Relaxed point defects in Sr2Al2O5 (Ima2)

Each is one defect in a periodic cell, named by the atoms that it adds and removes. Nearby atoms may have rearranged, and its site needn't be the most stable one. Unless it was free, the lattice is the bulk crystal's, which may come from another functional.

Sr in place of one O atom (Al20O49Sr21, charge +4), loosely relaxed in r2SCAN:
90
Lattice="-7.433 2.7736 8.1347 7.433 2.7736 8.1347 -7.433 8.3208 -2.7116" pbc="T T T"
O -3.066 3.959 -0.606
Sr -5.724 5.451 0.019
O -5.61 8.513 0.072
Al -7.447 8.199 0.194
Sr -1.362 3.801 1.06
O -0.047 1.812 1.379
O -7.404 6.927 1.491
O -3.706 7.037 1.51
O -7.422 9.692 1.539
O -2.863 4.538 2.717
Sr -1.692 8.315 2.681
O -5.598 5.419 2.789
Al -3.911 5.845 2.767
Sr -5.716 8.209 2.816
Sr -9.136 8.286 2.878
Sr -1.815 2.624 3.525
O 0.268 4.111 3.923
O -0.086 6.958 4.134
O -7.435 9.802 4.115
O -3.689 6.801 4.209
O -11.147 9.635 4.195
O -7.32 6.998 4.315
Sr -5.658 5.47 5.346
O -5.576 2.891 5.435
Al -7.351 8.523 5.38
O 2.277 2.38 5.452
Al 0.438 2.692 5.505
Sr -1.709 5.576 5.49
Al -3.738 7.955 5.51
O -9.283 8.277 5.54
Al -0.154 8.319 5.489
O -5.369 8.637 5.48
O -2.119 8.634 5.466
Sr -13.092 10.734 5.507
Sr -1.659 11.073 5.532
Al -3.93 2.41 5.591
Al 3.874 3.14 5.558
Sr 1.823 5.631 5.632
Sr -9.064 5.694 5.566
Al -11.058 8.564 5.584
O -2.583 3.431 5.667
O 0.171 4.101 6.634
O -7.513 4.021 6.826
O -0.131 6.985 6.811
O -11.323 9.676 6.894
O 0.045 9.711 6.861
O -7.372 9.828 6.882
O -3.776 7.058 6.999
O 3.832 3.983 7.085
O -7.142 6.666 7.362
Sr -9.281 9.008 7.941
O -5.167 10.89 7.927
Al -6.971 11.302 7.895
Sr -1.731 2.921 8.037
Al -6.76 5.072 7.98
Sr 1.812 2.806 8.071
O -5.007 4.819 8.11
O -1.929 5.353 8.133
O -9.928 11.637 8.066
Al -3.589 11.621 8.134
Al 3.532 5.349 8.151
Al -0.029 5.627 8.189
O 1.852 5.708 8.178
Al -3.588 5.849 8.227
Sr -5.634 8.41 8.162
Sr -1.715 8.36 8.21
Al -11.4 10.796 8.22
O -1.967 10.942 8.176
O 0.148 4.228 9.436
O -7.28 12.142 9.42
O -0.143 6.962 9.544
O 4.032 4.62 9.676
O -3.781 6.732 9.728
O -7.658 8.695 9.659
O -3.717 12.365 9.696
Sr -1.652 5.503 10.894
Sr 1.771 5.741 10.889
Al -0.067 8.29 10.883
O -2.053 8.641 10.906
O -5.213 8.744 10.899
Sr -5.55 5.345 10.966
Al -3.645 7.949 10.983
Sr -5.638 11.164 11.024
Al -6.974 8.441 11.208
O -0.133 6.904 12.272
O -7.374 12.399 12.256
O -3.676 7.163 12.512
O -1.973 5.2 13.569
Al -0.033 5.52 13.632
O -5.268 10.725 13.591

Sr in place of one O atom (Al20O49Sr21, charge +3, atomic moments summing to 0.4 μB), loosely relaxed in r2SCAN:
90
Lattice="-7.433 2.7736 8.1347 7.433 2.7736 8.1347 -7.433 8.3208 -2.7116" pbc="T T T"
O -2.029 3.006 0.014
Al -7.742 8.28 0.032
Sr -5.791 5.521 0.069
O -7.49 9.643 1.326
O -0.047 1.327 1.401
O -7.312 6.967 1.357
O -3.72 7.298 1.994
O -2.164 5.213 2.725
O -5.387 5.292 2.745
Al -7.413 5.526 2.749
Al -0.291 5.534 2.732
Sr -5.792 8.38 2.737
Sr -1.7 2.785 2.779
Sr -1.673 8.351 2.83
Sr -9.098 8.209 2.869
Al -3.759 5.872 3.027
O 0.088 4.186 4.077
O -7.315 6.927 4.123
O -0.148 6.886 4.088
O -7.419 9.663 4.089
O -3.707 6.403 4.694
O -11.138 10.325 4.671
O 2.052 2.52 5.334
Sr 1.716 5.701 5.314
O -5.262 8.597 5.293
Al 0.1 2.758 5.421
O -5.116 3.132 5.372
O -9.894 7.944 5.415
O -2.065 8.521 5.416
O -1.906 2.905 5.464
Al 3.668 3.181 5.517
Sr -5.831 5.395 5.464
Al -7.102 8.303 5.453
Al -0.077 8.27 5.466
Sr -5.641 11.04 5.509
Sr -1.789 11.007 5.489
Al -3.584 2.394 5.639
Sr -1.622 5.395 5.56
Al -3.692 7.897 5.601
Al -11.332 8.838 5.615
O -7.674 4.116 6.763
O 0.26 4.173 6.811
O -0.061 6.911 6.827
O -7.307 6.965 6.799
O -7.438 9.663 6.782
O 0.041 9.719 6.827
O 3.726 3.807 7.153
O -3.782 7.635 7.322
O -11.314 9.546 7.274
Sr -6.106 2.7 7.867
O -2.516 5.129 7.899
Sr -1.36 2.762 8.039
Sr -9.098 8.212 8.002
O -9.398 11.308 8.02
O -5.44 5.325 8.106
Al 0.373 5.57 8.139
O 2.208 5.902 8.074
O -2.15 10.795 8.135
Al -7.496 5.559 8.156
Al -3.882 6.179 8.178
Sr -1.619 8.331 8.198
O -5.419 10.902 8.199
Al -7.413 11.114 8.164
Al 3.772 5.151 8.28
Sr -5.833 8.469 8.337
Al -3.76 11.477 8.368
Al -10.896 10.635 8.569
Sr -3.859 3.73 9.105
O 0.166 4.205 9.469
O -7.408 6.933 9.538
O -0.01 6.889 9.492
O -7.655 9.693 9.531
O 3.708 4.463 9.896
O -3.724 6.468 9.906
O -3.674 12.068 10.016
O -5.103 8.748 10.735
Sr -1.585 5.533 10.787
O -1.949 8.483 10.774
Sr -5.85 5.618 10.922
Sr -5.816 11.051 10.866
Sr 1.715 5.595 11.018
Al -3.606 7.92 10.951
O 0.036 4.166 12.215
O -0.153 6.904 12.231
O -7.521 12.485 12.151
O -3.705 7.318 12.582
O -2.191 5.215 13.444
Al -0.355 5.523 13.502
O -5.533 11.043 13.506
Sr -1.71 8.435 13.578
